Relaxed surfaces of Cs2SnMg3P4 (Ibam)

Miller indices refer to the conventional cell with roughly a = 6.2 Å, b = 12.3 Å, c = 14.3 Å. A slab's termination, or an adsorbate's site, needn't be the most stable one. Unless it was free, the lattice is the bulk crystal's, which may come from another functional.

A (001) slab (8 Cs, 12 Mg, 16 P and 4 Sn atoms), relaxed in r2SCAN+rVV10:
40
Lattice="6.1386 0 0 0 12.2659 0 0 0 31.1137" pbc="T T F"
Cs 4.659 4.61 8.581
Cs 4.548 10.743 8.581
P 4.657 1.51 10.46
P 1.592 4.622 10.459
P 4.551 7.643 10.46
P 1.477 10.755 10.459
Sn 0.015 0.018 11.868
Mg 3.06 0.014 11.872
Mg 3.057 3.006 11.87
Mg 0.012 3.111 11.878
Mg 0.009 6.147 11.872
Sn 3.054 6.151 11.868
Mg 0.012 9.139 11.87
Mg 3.058 9.244 11.878
P 1.48 1.513 13.31
P 4.547 4.631 13.264
P 1.589 7.646 13.31
P 4.661 10.764 13.264
Cs 4.578 1.511 15.556
Cs 1.509 4.622 15.557
Cs 4.63 7.644 15.556
Cs 1.56 10.755 15.557
P 1.477 1.502 17.85
P 4.55 4.62 17.803
P 1.592 7.635 17.85
P 4.658 10.753 17.803
Mg 3.081 3.022 19.236
Mg 6.126 3.127 19.243
Sn 3.084 6.115 19.246
Mg 6.129 6.119 19.242
Mg 6.127 9.155 19.236
Mg 3.082 9.26 19.243
Sn 6.124 12.248 19.246
Mg 3.079 12.252 19.242
P 4.661 1.511 20.655
P 1.588 4.623 20.654
P 4.547 7.644 20.655
P 1.482 10.756 20.654
Cs 1.59 1.523 22.533
Cs 1.479 7.656 22.533

A (001) slab (8 Cs, 12 Mg, 16 P and 4 Sn atoms), relaxed in r2SCAN+rVV10 with the first 16 atoms held:
40
Lattice="6.1386 0 0 0 12.2659 0 0 0 28.8429" pbc="T T F"
Sn 0 0 11.873
Mg 3.069 0 11.873
Mg 3.069 3.016 11.873
Mg 0 3.117 11.873
Mg 0 6.133 11.873
Sn 3.069 6.133 11.873
Mg 0 9.149 11.873
Mg 3.069 9.25 11.873
P 4.657 1.51 13.286
P 1.588 4.623 13.286
P 4.551 7.643 13.286
P 1.482 10.756 13.286
Cs 1.558 1.508 15.557
Cs 4.627 4.625 15.557
Cs 1.511 7.641 15.557
Cs 4.581 10.758 15.557
Cs 4.573 1.533 8.471
Cs 1.503 4.6 8.471
Cs 4.635 7.666 8.471
Cs 1.566 10.733 8.471
P 1.501 1.525 10.396
P 4.57 4.608 10.396
P 1.569 7.658 10.396
P 4.638 10.741 10.396
P 4.625 1.521 17.549
P 1.556 4.612 17.549
P 4.583 7.654 17.549
P 1.513 10.744 17.549
Sn 0 0 18.978
Mg 3.038 3.014 19.041
Mg 6.107 3.118 19.041
Sn 3.069 6.133 18.978
Mg 0.031 9.147 19.041
Mg 3.101 9.251 19.041
Mg 3.069 0 19.095
Mg 0 6.133 19.095
P 1.444 1.506 20.34
P 4.514 4.627 20.34
P 1.625 7.639 20.34
P 4.694 10.76 20.34
